Relaxed structures from a DFT study of these cases:
- W on Ga's site with added H near the interface of amorphous Al2O3 on amorphous InGaZnO4
- W on Ga's site near the interface of amorphous Al2O3 on amorphous InGaZnO4

They can include metastable forms and reference structures, such as a clean host or a free molecule. Learned potentials proposed many of the starting structures, and made any amorphous part.

A periodic cell (Al52Ga19HIn20O158WZn20, charge +4), relaxed in r2SCAN:
271
Lattice="11 0 0 0 11 0 0 0 25.6374" pbc="T T T"
Ga 8.31 3.697 0.329
O 7.583 9.412 0.283
O 0.272 9.875 0.279
Zn 6.992 0.223 0.496
Zn 3.558 0.514 0.538
In 2.597 3.883 0.519
O 5.67 7.228 0.821
Ga 5.71 5.295 1.045
O 8.967 5.271 1.137
In 10.937 6.064 1.128
In 9.428 8.983 1.081
O 5.916 3.185 1.189
In 3.493 7.407 1.172
O 1.344 7.672 1.232
O 3.868 5.3 1.426
O 3.365 9.795 1.469
O 3.188 2.109 1.632
O 9.098 2.584 1.63
Zn 0.005 2.829 1.667
O 0.501 0.91 1.796
Zn 1.504 9.628 1.827
O 0.941 4.425 2.226
O 5.99 0.204 2.267
Ga 5.878 2.023 2.529
O 8.936 10.449 2.546
O 9.754 7.44 2.628
O 6.385 5.513 2.864
Zn 8.488 5.748 2.984
Ga 10.48 0.21 3.128
In 4.499 9.895 3.174
O 4.064 7.779 3.267
Ga 2.962 1.834 3.402
Zn 8.895 2.792 3.514
O 0.56 9.657 3.596
Zn 4.969 4.531 3.823
O 7.191 1.951 3.865
O 4.694 2.501 3.906
Ga 1.466 4.727 3.97
O 1.259 6.617 4.022
Ga 10.944 7.881 3.972
In 6.002 7.276 4.108
In 7.502 10.778 4.087
O 3.157 0.17 4.212
O 1.73 2.761 4.321
O 9.302 4.475 4.291
O 6.052 9.347 4.418
O 10.068 1.35 4.521
O 3.269 4.948 4.613
Zn 3.028 7.021 4.787
O 7.798 6.803 5.043
Zn 1.775 10.214 5.052
Ga 5.961 2.277 5.463
O 6.17 4.149 5.475
O 8.746 9.847 5.525
Zn 0.232 2.604 5.636
O 4.787 6.799 5.84
O 10.717 7.93 5.838
O 0.887 4.504 5.852
In 8.162 4.859 5.944
O 2.332 8.626 6.076
O 7.099 0.962 6.151
In 2.865 3.689 6.301
In 9.489 0.478 6.504
O 4.444 2.181 6.63
Zn 0.024 5.961 6.563
In 8.603 8.063 6.597
O 0.529 10.582 6.62
Zn 3.217 0.729 7.12
O 1.713 2.051 7.135
Zn 5.556 5.172 7.069
O 9.909 2.471 7.153
H 0.885 0.228 7.264
O 9.282 6.108 7.296
In 4.752 8.154 7.328
W 0.959 8.495 7.43
O 4.539 10.29 7.398
O 1.388 6.834 7.826
O 6.891 8.644 7.784
In 6.671 10.775 7.826
O 7.374 4.288 7.864
O 3.985 4.338 7.983
O 10.212 8.575 8.287
O 8.655 0.282 8.443
In 8.189 2.486 8.588
Ga 4.586 2.616 8.617
O 5.524 6.397 8.595
O 1.775 9.415 8.731
O 6.185 1.73 8.79
In 0.432 2.785 8.82
Zn 8.63 5.364 9.004
O 3.496 0.971 9.22
O 4.183 8.474 9.368
Ga 4.287 10.298 9.366
O 0.315 0.837 9.559
O 9.613 3.749 9.636
Ga 4.52 5.348 9.797
In 6.356 7.986 9.916
O 1.739 3.893 9.957
O 6.072 10.263 9.975
O 8.357 6.986 10.114
Ga 10.004 7.894 10.055
Zn 2.277 8.029 10.248
O 4.598 3.505 10.312
Zn 1.9 0.177 10.412
In 9.593 0.207 10.472
O 0.528 7.065 10.556
Zn 6.258 1.196 10.712
O 8.11 1.678 10.669
O 3.208 6.347 10.723
Ga 2.962 3.09 11.159
O 5.8 6.213 11.227
O 9.708 9.312 11.229
O 2.679 9.626 11.416
In 1.196 5.336 11.582
O 2.297 1.518 11.739
In 9.233 3.019 11.762
Zn 7.725 6.344 11.984
Ga 4.364 7.066 12.068
O 5.216 1.194 12.29
O 0.041 3.681 12.303
O 5.574 8.556 12.258
O 10.164 1.026 12.49
O 2.886 4.327 12.492
O 8.167 4.622 12.46
Zn 5.036 10.353 12.614
Ga 0.959 1.362 12.966
O 8.227 7.864 13.141
Ga 9.778 8.978 13.081
Ga 2.195 9.204 13.207
O 3.222 7.479 13.378
O 0.501 8.337 13.402
O 0.557 5.681 13.614
Ga 6.014 2.011 13.722
O 7.861 2.223 13.763
O 5.864 3.836 13.91
Ga 6.673 8.509 13.895
O 1.496 10.837 13.862
Zn 3.999 4.321 13.951
Al 0.06 4.077 14.122
Al 7.734 4.128 14.097
O 6.35 10.297 14.166
O 0.856 2.495 14.356
Al 0.601 7.053 14.632
O 9.475 10 14.565
In 9.341 1.096 14.816
O 9.415 3.896 14.875
O 7.414 5.668 15.023
O 3.134 9.332 14.966
O 4.095 5.792 15.326
Al 3.617 7.607 15.282
O 5.682 7.68 15.266
O 5.37 1.518 15.42
O 10.167 7.311 15.603
Al 1.967 10.521 15.595
O 3.131 3.498 15.693
O 1.958 6.875 15.691
Al 6.232 0.003 15.783
Al 5.792 5.814 15.857
O 0.711 4.332 16.005
Al 1.349 2.558 16.084
Al 2.406 5.155 16.096
Al 8.612 6.555 16.06
Al 9.81 9.057 16.093
O 7.887 0.361 16.285
O 2.277 1.088 16.269
O 8.133 8.321 16.304
O 0.478 9.744 16.311
Al 4.612 2.815 16.441
O 10.503 1.938 16.481
Al 9.735 3.612 16.7
O 5.727 4.188 16.741
O 5.519 9.806 16.836
Al 6.502 8.286 16.988
O 8.898 5.207 17.197
O 8.031 2.88 17.261
O 3.923 7.728 17.28
O 6.639 6.456 17.389
Al 7.242 4.408 17.644
O 2.728 10.229 17.634
Al 7.902 1.226 17.829
O 2.508 5.27 17.848
O 4.275 2.03 17.944
Al 4.167 9.361 17.872
O 1.532 2.651 18.023
Al 0.981 9.647 18.024
Al 2.626 1.11 18.131
Al 2.721 6.937 18.355
O 10.311 3.571 18.491
O 1.364 8.024 18.548
O 10.153 9.154 18.46
O 6.463 0.6 18.644
Al 10.881 1.845 18.669
Al 1.151 4.362 18.666
O 6.748 8.556 18.748
O 0.877 0.255 18.804
O 9.324 0.88 18.796
O 0.116 5.808 18.868
Al 9.454 5.114 19.216
Al 7.202 6.844 19.196
O 7.454 4.817 19.349
O 8.944 6.902 19.336
Al 10.697 7.501 19.26
Al 5.107 1.585 19.483
Al 9.465 10.329 19.634
O 4.537 9.391 19.651
Al 6.368 10.027 19.812
O 3.33 0.941 19.87
O 3.438 6.786 19.962
O 0.459 1.948 20.436
O 1.877 4.279 20.354
O 5.942 6.448 20.394
O 5.985 2.863 20.464
O 7.988 10.217 20.514
Al 0.972 0.216 20.7
Al 6.152 4.677 20.815
Al 4.824 7.812 20.776
O 5.562 0.416 20.886
O 9.781 4.755 20.932
O 2.091 9.79 20.868
Al 3.757 10.545 20.933
O 0.12 7.521 20.991
Al 2.941 5.516 21.083
O 10.456 10.352 21.051
Al 1.294 3.026 21.483
O 6.172 8.845 21.493
O 4.376 4.636 21.683
Al 6.607 1.711 21.822
Al 0.042 5.832 21.808
Al 1.674 8.194 21.784
O 3.601 8.194 22.074
Al 7.601 9.642 22.138
O 1.796 6.288 22.183
O 8.286 2.37 22.252
O 7.205 4.882 22.319
Al 8.906 4.226 22.394
O 0.973 0.5 22.511
O 2.689 2.485 22.516
O 0.389 3.955 22.649
O 3.86 10.947 22.747
Al 4.141 3.402 22.935
Al 10.613 10.238 22.85
O 6.994 0.119 23.021
O 9.059 9.079 22.997
O 5.628 2.455 23.131
O 9.771 5.954 23.091
Al 2.451 0.863 23.276
O 0.774 8.873 23.297
Al 6.597 5.753 23.735
Al 4.113 7.878 23.707
Al 5.347 10.795 23.702
O 5.039 6.435 23.793
Al 9.257 7.467 23.774
Al 8.735 1.729 23.853
O 10.008 0.518 24.203
O 9.331 3.536 24.25
Al 0.122 3.885 24.349
O 7.577 7.155 24.265
O 5.328 9.117 24.302
O 4.072 3.468 24.718
O 2.792 7.967 24.846
O 2.116 0.496 24.927
Al 5.733 2.642 25.005
Al 1.031 8.372 25.024
O 6.705 4.6 25.128
O 5.225 0.804 25.187
O 7.527 1.943 25.168
O 1.032 5.092 25.241
O 10.274 7.618 25.244
Al 6.509 8.189 25.252
O 0.599 2.539 25.398
Al 0.433 0.701 25.502

A periodic cell (Al52Ga19HIn20O158WZn20, charge +4), relaxed in r2SCAN:
271
Lattice="11 0 0 0 11 0 0 0 25.6374" pbc="T T T"
Ga 8.301 3.708 0.336
O 7.579 9.427 0.294
O 0.264 9.89 0.289
Zn 6.983 0.236 0.498
Zn 3.547 0.53 0.549
In 2.59 3.903 0.525
O 5.672 7.241 0.834
Ga 5.706 5.304 1.054
In 10.936 6.077 1.141
In 9.423 8.996 1.102
O 5.906 3.195 1.19
O 8.968 5.274 1.15
In 3.492 7.423 1.174
O 1.343 7.683 1.228
O 3.864 5.32 1.422
O 3.374 9.799 1.464
O 3.175 2.132 1.632
O 9.096 2.585 1.625
Zn 0.002 2.849 1.671
O 0.5 0.93 1.799
Zn 1.514 9.634 1.823
O 0.942 4.437 2.241
O 5.993 0.218 2.268
Ga 5.888 2.035 2.533
O 9.761 7.445 2.64
O 8.94 10.457 2.573
O 6.394 5.51 2.867
Zn 8.507 5.746 3.004
Ga 10.496 0.212 3.131
In 4.52 9.904 3.167
O 4.082 7.792 3.272
Ga 2.963 1.859 3.403
Zn 8.902 2.782 3.511
O 0.571 9.658 3.584
O 7.198 1.964 3.864
O 4.699 2.518 3.907
Zn 4.99 4.542 3.851
Ga 1.473 4.756 3.986
O 1.289 6.642 4.003
Ga 10.957 7.887 3.984
In 6.03 7.281 4.088
In 7.518 10.801 4.126
O 3.169 0.186 4.174
O 1.748 2.789 4.347
O 9.336 4.452 4.294
O 6.075 9.347 4.419
O 10.105 1.348 4.536
O 3.284 4.973 4.621
Zn 3.044 7.049 4.8
O 7.833 6.78 5.023
Zn 1.809 10.218 5.026
Ga 5.939 2.263 5.471
O 6.198 4.129 5.492
Zn 0.241 2.651 5.641
O 8.761 9.847 5.553
O 4.844 6.767 5.826
O 10.745 7.92 5.848
O 0.901 4.55 5.882
In 8.21 4.85 5.949
O 7.08 0.944 6.124
O 2.425 8.655 6.083
In 2.894 3.716 6.302
In 9.671 0.409 6.499
O 4.404 2.136 6.623
Zn 0.132 6.054 6.641
In 8.636 8.036 6.579
O 0.637 10.501 6.62
Zn 3.103 0.709 7.146
Zn 5.591 5.17 7.062
O 1.716 2.157 7.186
O 9.938 2.429 7.171
O 9.335 6.098 7.316
In 4.767 8.164 7.261
W 0.973 8.722 7.41
O 4.524 10.282 7.385
O 6.91 8.618 7.745
O 1.493 6.999 7.81
In 6.681 10.744 7.77
O 7.428 4.26 7.861
O 4.043 4.314 7.997
O 10.248 8.614 8.303
O 8.713 0.233 8.4
In 8.203 2.447 8.552
Ga 4.588 2.563 8.589
O 5.615 6.358 8.608
H 0.568 0.298 8.655
O 6.198 1.689 8.745
In 0.453 2.888 8.773
O 1.762 9.463 8.855
Zn 8.655 5.332 9.006
O 3.502 0.919 9.222
O 4.137 8.382 9.292
Ga 4.274 10.212 9.336
O 0.425 0.767 9.496
O 9.648 3.704 9.655
Zn 2.285 7.532 9.72
Ga 4.669 5.281 9.826
In 6.398 7.952 9.893
O 6.074 10.198 9.898
O 1.725 3.903 10.005
Ga 10.045 7.824 10.029
O 8.389 6.945 10.116
O 4.626 3.435 10.315
In 9.53 0.11 10.39
Zn 2.094 0.14 10.54
O 0.541 6.92 10.486
O 8.099 1.643 10.605
Zn 6.245 1.144 10.666
O 3.29 6.23 10.709
Ga 2.993 3.124 11.177
O 5.846 6.151 11.247
O 9.763 9.246 11.186
O 3.077 9.778 11.577
In 1.139 5.262 11.652
O 2.279 1.577 11.761
In 9.239 2.927 11.766
Zn 7.763 6.321 12.008
Ga 4.384 7.094 12.004
O 10.227 0.929 12.195
O 5.641 8.531 12.167
O 5.256 1.17 12.256
O 0.093 3.508 12.395
O 8.288 4.607 12.487
Zn 4.832 10.318 12.519
O 2.848 4.306 12.559
Ga 0.892 1.367 12.919
O 8.242 7.879 13.138
Ga 9.796 8.982 13.051
Ga 2.233 9.185 13.192
O 3.259 7.482 13.34
O 0.524 8.317 13.357
O 0.299 5.652 13.565
Ga 6.095 1.923 13.683
O 7.959 2.164 13.713
Ga 6.649 8.534 13.827
O 1.482 10.826 13.804
O 5.938 3.764 13.857
Zn 4.092 4.279 13.927
Al 7.746 4.114 14.095
O 6.276 10.304 14.121
Al 10.965 4.012 14.178
O 0.405 2.205 14.466
O 9.486 10.027 14.529
Al 0.564 7.012 14.578
In 9.4 1.114 14.914
O 9.345 3.862 14.996
O 7.412 5.675 15
O 3.085 9.307 14.974
O 5.691 7.692 15.241
O 4.119 5.782 15.287
Al 3.606 7.588 15.25
O 5.417 1.515 15.4
O 3.181 3.454 15.613
O 1.953 6.799 15.581
O 10.164 7.311 15.589
Al 1.921 10.518 15.553
O 0.794 4.269 15.841
Al 5.799 5.836 15.839
Al 6.227 10.979 15.755
Al 2.451 5.099 16.031
Al 9.795 9.055 16.05
Al 1.223 2.503 16.127
Al 8.609 6.55 16.05
O 7.88 0.358 16.298
O 2.211 1.082 16.251
O 8.139 8.319 16.314
O 0.438 9.77 16.31
Al 4.629 2.794 16.412
O 10.437 1.948 16.684
O 5.712 4.199 16.716
Al 9.579 3.57 16.814
O 5.504 9.8 16.822
Al 6.498 8.291 16.977
O 8.846 5.214 17.226
O 3.882 7.724 17.247
O 7.941 2.877 17.357
O 6.61 6.461 17.391
O 2.71 10.246 17.638
Al 7.172 4.443 17.686
O 2.466 5.264 17.793
Al 7.858 1.2 17.867
O 4.259 2.021 17.919
Al 4.142 9.357 17.854
O 1.513 2.673 18.02
Al 0.959 9.664 18.026
Al 2.603 1.117 18.126
Al 2.692 6.926 18.328
O 10.279 3.604 18.537
O 1.347 8.029 18.517
O 10.152 9.169 18.5
O 6.417 0.574 18.652
Al 10.835 1.852 18.679
Al 1.137 4.374 18.681
O 6.725 8.562 18.743
O 0.855 0.274 18.808
O 9.274 0.885 18.85
O 0.102 5.825 18.872
Al 9.435 5.144 19.247
Al 7.182 6.864 19.214
Al 10.687 7.52 19.266
O 7.423 4.848 19.381
O 8.927 6.922 19.352
Al 5.078 1.589 19.48
O 4.508 9.392 19.642
Al 9.441 10.328 19.663
Al 6.338 10.024 19.822
O 3.309 0.958 19.866
O 3.409 6.784 19.94
O 0.439 1.963 20.441
O 1.869 4.287 20.355
O 5.91 6.464 20.402
O 5.961 2.872 20.459
O 7.959 10.205 20.526
Al 0.947 0.232 20.708
Al 6.123 4.692 20.831
Al 4.789 7.823 20.767
O 5.533 0.424 20.891
O 2.069 9.803 20.869
Al 3.735 10.559 20.93
O 9.761 4.779 20.955
O 0.109 7.533 20.996
Al 2.922 5.531 21.087
O 10.433 10.37 21.074
Al 1.282 3.037 21.489
O 6.137 8.854 21.494
O 4.356 4.65 21.688
Al 6.584 1.718 21.823
Al 0.027 5.847 21.83
Al 1.654 8.209 21.794
O 3.577 8.193 22.071
O 1.781 6.3 22.191
Al 7.571 9.642 22.151
O 8.264 2.382 22.255
O 7.183 4.897 22.33
Al 8.881 4.239 22.409
O 0.958 0.516 22.52
O 2.679 2.494 22.518
O 0.388 3.976 22.654
O 3.839 10.949 22.75
Al 4.125 3.415 22.941
Al 10.594 10.253 22.867
O 6.971 0.128 23.021
O 9.037 9.09 23.009
O 5.612 2.469 23.133
O 9.759 5.969 23.113
Al 2.437 0.874 23.283
O 0.755 8.885 23.306
Al 6.58 5.769 23.747
Al 4.101 7.888 23.706
Al 5.327 10.804 23.706
O 5.02 6.442 23.802
Al 9.242 7.482 23.792
Al 8.722 1.742 23.855
O 9.992 0.53 24.211
O 9.318 3.548 24.248
O 7.561 7.17 24.273
O 5.32 9.125 24.304
Al 0.11 3.9 24.353
O 4.061 3.481 24.723
O 2.782 7.985 24.845
O 2.106 0.511 24.935
Al 5.72 2.651 25.008
Al 1.021 8.385 25.033
O 6.701 4.615 25.136
O 5.211 0.815 25.189
O 7.514 1.955 25.169
O 1.022 5.104 25.249
O 10.261 7.634 25.26
Al 6.502 8.206 25.264
O 0.584 2.553 25.399
Al 0.424 0.716 25.512

A periodic cell (Al52Ga19HIn20O158WZn20, charge +4), relaxed in r2SCAN:
271
Lattice="11 0 0 0 11 0 0 0 25.6374" pbc="T T T"
Ga 8.302 3.721 0.333
O 7.584 9.446 0.291
O 0.269 9.905 0.29
Zn 6.984 0.255 0.496
Zn 3.554 0.541 0.544
In 2.593 3.915 0.521
O 5.673 7.254 0.821
Ga 5.71 5.319 1.047
In 10.935 6.092 1.13
In 9.425 9.016 1.103
O 5.907 3.215 1.181
O 8.969 5.284 1.15
In 3.496 7.438 1.17
O 1.347 7.697 1.222
O 3.866 5.332 1.422
O 3.384 9.809 1.454
O 3.181 2.141 1.626
O 9.1 2.591 1.613
Zn 0.003 2.859 1.665
O 0.506 0.943 1.799
Zn 1.525 9.648 1.824
O 0.944 4.449 2.221
O 5.992 0.244 2.253
Ga 5.879 2.056 2.525
O 9.766 7.458 2.624
O 8.952 10.457 2.599
O 6.391 5.528 2.859
Zn 8.505 5.768 3.002
Ga 10.512 0.22 3.136
In 4.533 9.922 3.156
O 4.085 7.81 3.264
Ga 2.952 1.853 3.395
Zn 8.898 2.795 3.498
O 0.592 9.671 3.588
O 7.19 2 3.848
Zn 4.976 4.562 3.825
O 4.684 2.531 3.898
Ga 1.476 4.766 3.96
O 1.289 6.654 3.986
Ga 10.963 7.903 3.963
In 6.03 7.306 4.084
In 7.529 10.848 4.147
O 3.164 0.181 4.168
O 1.741 2.794 4.329
O 9.327 4.461 4.292
O 6.097 9.371 4.392
O 10.097 1.346 4.539
O 3.277 4.987 4.61
Zn 3.048 7.055 4.786
O 7.839 6.797 4.992
Zn 1.831 10.195 5.059
Ga 5.899 2.29 5.461
O 6.163 4.155 5.482
Zn 0.21 2.68 5.608
O 8.707 9.9 5.634
O 0.879 4.557 5.834
O 4.848 6.798 5.82
O 10.723 7.943 5.819
In 8.169 4.86 5.928
O 7.037 0.986 6.102
O 2.458 8.611 6.112
In 2.867 3.736 6.289
In 9.773 0.394 6.528
Zn 0.064 6.048 6.549
O 4.371 2.167 6.624
In 8.622 8.048 6.57
O 0.702 10.494 6.648
Zn 5.56 5.207 7.045
Zn 3.064 0.729 7.136
O 1.693 2.187 7.176
O 9.932 2.445 7.161
O 9.298 6.108 7.287
In 4.689 8.184 7.271
O 4.54 10.325 7.349
W 0.986 8.624 7.437
O 6.887 8.619 7.734
In 6.734 10.741 7.715
O 1.4 6.921 7.777
O 7.398 4.281 7.852
O 4.006 4.349 7.984
O 10.234 8.618 8.297
O 8.726 0.265 8.393
In 8.194 2.466 8.525
H 0.57 0.305 8.624
Ga 4.588 2.602 8.572
O 5.536 6.395 8.586
O 6.186 1.704 8.734
In 0.445 2.915 8.759
O 1.772 9.41 8.851
Zn 8.639 5.351 8.984
O 3.495 0.946 9.22
O 4.21 8.492 9.338
Ga 4.379 10.313 9.276
O 0.421 0.776 9.466
O 9.645 3.735 9.632
Ga 4.544 5.335 9.775
In 6.381 7.966 9.855
O 6.151 10.25 9.907
O 1.722 3.91 10.005
Ga 10.042 7.846 10.03
O 8.385 6.96 10.099
Zn 2.324 7.995 10.239
O 4.601 3.483 10.294
In 9.524 0.134 10.384
Zn 2.068 0.136 10.505
O 8.109 1.687 10.598
O 0.56 7.026 10.56
Zn 6.261 1.188 10.658
O 3.252 6.328 10.727
Ga 2.982 3.116 11.168
O 5.844 6.203 11.225
O 9.73 9.27 11.189
O 2.771 9.585 11.477
In 1.173 5.313 11.631
In 9.268 2.968 11.739
O 2.311 1.546 11.758
Zn 7.756 6.33 11.978
Ga 4.403 7.069 12.057
O 10.245 0.959 12.18
O 5.6 8.556 12.246
O 5.262 1.17 12.265
O 0.117 3.542 12.376
O 2.869 4.317 12.539
O 8.292 4.625 12.482
Zn 5.001 10.334 12.585
Ga 0.912 1.363 12.916
Ga 9.784 8.988 13.046
O 8.242 7.872 13.138
Ga 2.195 9.178 13.226
O 3.248 7.464 13.368
O 0.496 8.326 13.406
O 0.337 5.665 13.571
Ga 6.104 1.95 13.695
O 7.962 2.181 13.718
O 1.504 10.841 13.826
O 5.94 3.785 13.857
Zn 4.085 4.288 13.928
Ga 6.68 8.518 13.88
Al 7.76 4.131 14.091
Al 10.984 4.027 14.163
O 6.349 10.305 14.161
O 0.424 2.224 14.452
O 9.485 10.043 14.522
Al 0.557 7.011 14.609
In 9.41 1.13 14.909
O 9.361 3.878 14.986
O 7.413 5.683 15.007
O 3.094 9.312 14.979
O 4.119 5.784 15.3
Al 3.604 7.589 15.263
O 5.686 7.692 15.262
O 5.428 1.522 15.405
O 3.185 3.461 15.612
O 1.951 6.811 15.611
O 10.158 7.316 15.619
Al 1.937 10.527 15.576
O 0.798 4.279 15.847
Al 5.801 5.836 15.849
Al 6.254 10.997 15.785
Al 2.453 5.106 16.041
Al 9.793 9.071 16.041
Al 1.23 2.514 16.123
Al 8.598 6.562 16.069
O 7.908 0.369 16.315
O 2.223 1.098 16.255
O 8.125 8.341 16.294
O 0.436 9.784 16.311
Al 4.632 2.802 16.415
O 10.449 1.96 16.676
O 5.718 4.204 16.725
Al 9.597 3.586 16.806
O 5.505 9.813 16.829
Al 6.492 8.299 16.986
O 8.854 5.221 17.23
O 3.892 7.732 17.255
O 7.957 2.887 17.352
O 6.629 6.468 17.392
O 2.707 10.251 17.622
Al 7.184 4.446 17.69
O 2.477 5.269 17.802
Al 7.875 1.216 17.878
O 4.265 2.028 17.92
Al 4.141 9.368 17.856
O 1.52 2.683 18.022
Al 0.954 9.673 18.028
Al 2.607 1.129 18.128
Al 2.694 6.935 18.331
O 10.289 3.614 18.535
O 1.352 8.041 18.519
O 10.155 9.18 18.506
O 6.428 0.587 18.648
Al 10.846 1.865 18.68
Al 1.144 4.383 18.685
O 6.731 8.569 18.746
O 0.864 0.285 18.807
O 9.288 0.901 18.859
O 0.111 5.836 18.872
Al 9.444 5.153 19.245
Al 7.19 6.871 19.218
O 8.934 6.931 19.349
Al 10.693 7.531 19.268
O 7.431 4.856 19.383
Al 5.085 1.597 19.48
O 4.511 9.404 19.64
Al 9.447 10.341 19.668
Al 6.343 10.033 19.822
O 3.315 0.964 19.863
O 3.413 6.795 19.942
O 0.449 1.975 20.441
O 1.874 4.299 20.357
O 5.914 6.473 20.4
O 5.968 2.881 20.455
O 7.963 10.218 20.525
Al 0.953 0.243 20.71
Al 6.127 4.7 20.831
Al 4.793 7.833 20.766
O 5.539 0.433 20.887
O 2.072 9.814 20.867
Al 3.739 10.567 20.931
O 9.768 4.79 20.954
O 0.114 7.543 20.997
Al 2.927 5.543 21.088
O 10.439 10.383 21.076
Al 1.287 3.048 21.491
O 6.143 8.865 21.489
O 4.362 4.659 21.682
Al 6.591 1.729 21.822
Al 0.033 5.857 21.831
Al 1.658 8.221 21.795
O 3.582 8.211 22.068
O 1.788 6.313 22.191
Al 7.576 9.654 22.151
O 8.27 2.394 22.253
O 7.189 4.91 22.326
Al 8.886 4.252 22.407
O 0.963 0.53 22.52
O 2.684 2.506 22.516
O 0.394 3.99 22.653
O 3.844 10.963 22.747
Al 4.13 3.428 22.938
Al 10.599 10.267 22.869
O 6.974 0.141 23.017
O 9.041 9.104 23.007
O 5.617 2.483 23.127
O 9.762 5.982 23.11
Al 2.443 0.886 23.283
O 0.76 8.9 23.305
Al 6.585 5.785 23.741
Al 4.106 7.901 23.703
Al 5.331 10.818 23.704
O 5.022 6.453 23.785
Al 9.247 7.497 23.79
Al 8.729 1.757 23.854
O 9.997 0.543 24.21
O 9.324 3.561 24.245
O 7.564 7.187 24.267
O 5.326 9.139 24.298
Al 0.116 3.912 24.351
O 4.065 3.497 24.718
O 2.787 7.997 24.84
O 2.111 0.52 24.933
Al 5.723 2.667 25.002
Al 1.026 8.399 25.033
O 6.706 4.631 25.128
O 5.214 0.832 25.181
O 7.517 1.971 25.163
O 1.026 5.12 25.241
O 10.264 7.651 25.256
Al 6.509 8.225 25.262
O 0.592 2.564 25.395
Al 0.43 0.728 25.512
